Relaxed surfaces of SrNb2Se4 (P21/m)

Miller indices refer to the conventional cell with roughly a = 7.0 Å, b = 15.2 Å, c = 6.3 Å, beta = 90.2°. A slab's termination, or an adsorbate's site, needn't be the most stable one. Unless it was free, the lattice is the bulk crystal's, which may come from another functional.

A (010) slab (16 Nb, 32 Se and 8 Sr atoms), relaxed in r2SCAN+rVV10:
56
Lattice="6.2795 0 0 0.0027 14.0924 0 0 0 30.8635" pbc="T T F"
Sr 0.95 2.415 8.196
Sr 3.333 7.943 8.254
Se 5.862 7.887 9.642
Se 5.714 4.353 9.665
Se 5.738 11.399 9.704
Se 5.656 0.709 9.763
Se 2.652 6.01 10.155
Se 2.647 9.743 10.223
Se 2.634 13.151 10.177
Se 2.762 2.544 10.285
Nb 5.114 6.096 11.472
Nb 5.099 9.662 11.499
Nb 1.273 0.786 11.614
Nb 5.147 2.573 11.55
Nb 1.248 4.297 11.588
Nb 1.275 7.86 11.57
Nb 1.224 11.453 11.607
Nb 5.049 13.074 11.571
Se 3.679 4.353 12.931
Se 3.726 7.849 12.887
Se 3.73 0.817 12.988
Se 3.632 11.352 12.996
Se 0.647 2.572 13.439
Se 0.604 6.089 13.374
Se 0.597 9.608 13.396
Se 0.579 13.157 13.458
Sr 5.39 4.312 15.418
Sr 2.086 7.842 15.39
Sr 5.392 11.359 15.445
Sr 2.085 0.796 15.474
Se 0.577 6.111 17.406
Se 0.649 9.618 17.425
Se 0.596 2.562 17.467
Se 0.605 13.135 17.49
Se 3.631 4.306 17.867
Se 3.731 7.863 17.875
Se 3.681 11.399 17.932
Se 3.724 0.803 17.977
Nb 1.275 7.832 19.249
Nb 1.274 0.814 19.294
Nb 1.223 4.407 19.257
Nb 5.047 6.027 19.293
Nb 5.148 9.619 19.313
Nb 1.249 11.344 19.276
Nb 5.098 2.616 19.365
Nb 5.115 13.142 19.391
Se 2.646 2.697 20.641
Se 2.763 9.59 20.579
Se 2.632 6.105 20.686
Se 2.654 13.057 20.709
Se 5.657 7.755 21.101
Se 5.861 0.841 21.221
Se 5.737 4.353 21.159
Se 5.716 11.399 21.198
Sr 3.332 0.897 22.609
Sr 0.952 9.461 22.667

A (010) slab (8 Nb, 16 Se and 4 Sr atoms), relaxed in r2SCAN+rVV10 with the first 12 atoms held:
28
Lattice="6.2795 0 0 0.0014 7.0462 0 0 0 28.8599" pbc="T T F"
Nb 5.072 2.655 11.543
Nb 5.056 6.152 11.541
Nb 1.225 0.895 11.591
Nb 1.209 4.391 11.589
Se 3.69 0.883 12.945
Se 3.62 4.402 12.95
Se 0.589 2.644 13.428
Se 0.591 6.163 13.409
Sr 2.043 0.873 15.432
Sr 5.355 4.413 15.432
Se 0.589 2.644 17.435
Se 0.591 6.163 17.454
Sr 4.18 6.174 7.807
Sr 0.958 2.628 7.966
Se 5.682 0.868 9.708
Se 5.687 4.416 9.685
Se 2.69 2.645 10.218
Se 2.578 6.163 10.183
Se 3.746 0.878 17.828
Se 3.591 4.4 17.824
Nb 1.239 4.399 19.247
Nb 1.388 0.894 19.289
Nb 5.04 2.72 19.287
Nb 5.027 6.072 19.29
Se 2.651 2.655 20.647
Se 2.644 6.15 20.645
Se 5.716 0.876 20.951
Se 5.701 4.401 21.101

A (100) slab (16 Nb, 32 Se and 8 Sr atoms), relaxed in r2SCAN+rVV10 with the first 28 atoms held:
56
Lattice="6.2795 0 0 0 15.4635 0 0 0 27.7471" pbc="T T F"
Se 5.692 1.862 11.229
Se 5.692 5.869 11.229
Nb 1.209 7.755 11.219
Se 3.62 9.116 11.23
Sr 5.355 11.598 11.24
Se 3.62 14.08 11.23
Nb 1.209 15.44 11.219
Nb 5.056 0.025 12.979
Se 2.591 1.379 12.991
Sr 4.238 3.866 13.001
Se 2.591 6.352 12.991
Nb 5.056 7.706 12.979
Se 0.591 9.575 12.991
Se 0.591 13.62 12.991
Sr 2.044 11.598 14.746
Se 5.691 1.843 14.756
Se 5.691 5.888 14.756
Nb 1.226 7.757 14.768
Se 3.691 9.111 14.756
Se 3.691 14.084 14.756
Nb 1.226 15.438 14.768
Nb 5.073 0.023 16.529
Se 2.662 1.384 16.517
Sr 0.927 3.866 16.507
Se 2.662 6.348 16.517
Nb 5.073 7.708 16.529
Se 0.59 9.594 16.518
Se 0.59 13.601 16.518
Se 5.965 1.458 7.427
Se 5.965 6.274 7.427
Se 3.512 8.949 7.426
Se 3.512 14.246 7.426
Nb 1.508 0.046 8.309
Nb 1.508 7.686 8.309
Sr 2.629 11.598 8.566
Sr 0.574 3.866 9.106
Nb 5.05 0.074 9.502
Nb 5.05 7.658 9.502
Se 0.443 9.642 9.454
Se 0.443 13.553 9.454
Se 2.755 1.698 9.631
Se 2.755 6.034 9.631
Se 3.527 9.43 18.116
Se 3.527 13.765 18.116
Nb 1.233 7.805 18.245
Nb 1.233 15.39 18.245
Se 5.839 1.91 18.293
Se 5.839 5.822 18.293
Sr 5.708 11.598 18.641
Sr 3.653 3.866 19.181
Nb 4.775 7.778 19.438
Nb 4.775 15.418 19.438
Se 2.771 1.217 20.321
Se 2.771 6.514 20.321
Se 0.318 9.19 20.32
Se 0.318 14.006 20.32

A (001) slab (16 Nb, 32 Se and 8 Sr atoms), relaxed in r2SCAN+rVV10:
56
Lattice="7.0462 0 0 0 15.4635 0 0 0 27.0002" pbc="T T F"
Se 4.41 1.179 7.599
Se 4.41 6.552 7.599
Se 0.874 1.226 7.666
Se 0.874 6.506 7.666
Sr 6.181 11.598 8.469
Sr 4.427 3.866 9.052
Nb 2.615 0.128 9.198
Nb 6.2 0.14 9.203
Nb 2.615 7.603 9.198
Nb 6.2 7.592 9.203
Se 4.39 9.508 9.583
Se 4.39 13.687 9.583
Se 0.898 9.519 9.67
Se 0.898 13.676 9.67
Se 2.683 1.923 10.982
Se 6.125 1.903 11.006
Se 2.683 5.809 10.982
Se 6.125 5.829 11.006
Sr 2.694 11.598 11.213
Nb 4.385 0.031 11.59
Nb 0.899 0.065 11.599
Nb 0.899 7.667 11.599
Nb 4.385 7.701 11.59
Sr 0.879 3.866 12.444
Se 6.165 9.115 12.927
Se 6.165 14.08 12.927
Se 2.644 9.128 12.996
Se 2.644 14.068 12.996
Se 4.405 1.396 14.004
Se 4.405 6.336 14.004
Se 0.884 1.383 14.073
Se 0.884 6.349 14.073
Sr 6.171 11.598 14.556
Nb 2.665 7.762 15.41
Nb 6.151 7.797 15.401
Nb 2.665 15.433 15.41
Nb 6.151 15.398 15.401
Sr 4.356 3.866 15.787
Se 0.925 9.634 15.994
Se 4.367 9.655 16.018
Se 4.367 13.54 16.018
Se 0.925 13.561 15.994
Se 6.152 1.787 17.33
Se 6.152 5.944 17.33
Se 2.659 1.777 17.417
Se 2.659 5.955 17.417
Nb 0.85 7.872 17.797
Nb 4.435 7.86 17.802
Nb 0.85 15.324 17.797
Nb 4.435 15.335 17.802
Sr 2.623 11.598 17.949
Sr 0.869 3.866 18.531
Se 6.176 8.958 19.334
Se 6.176 14.237 19.334
Se 2.64 8.911 19.401
Se 2.64 14.284 19.401
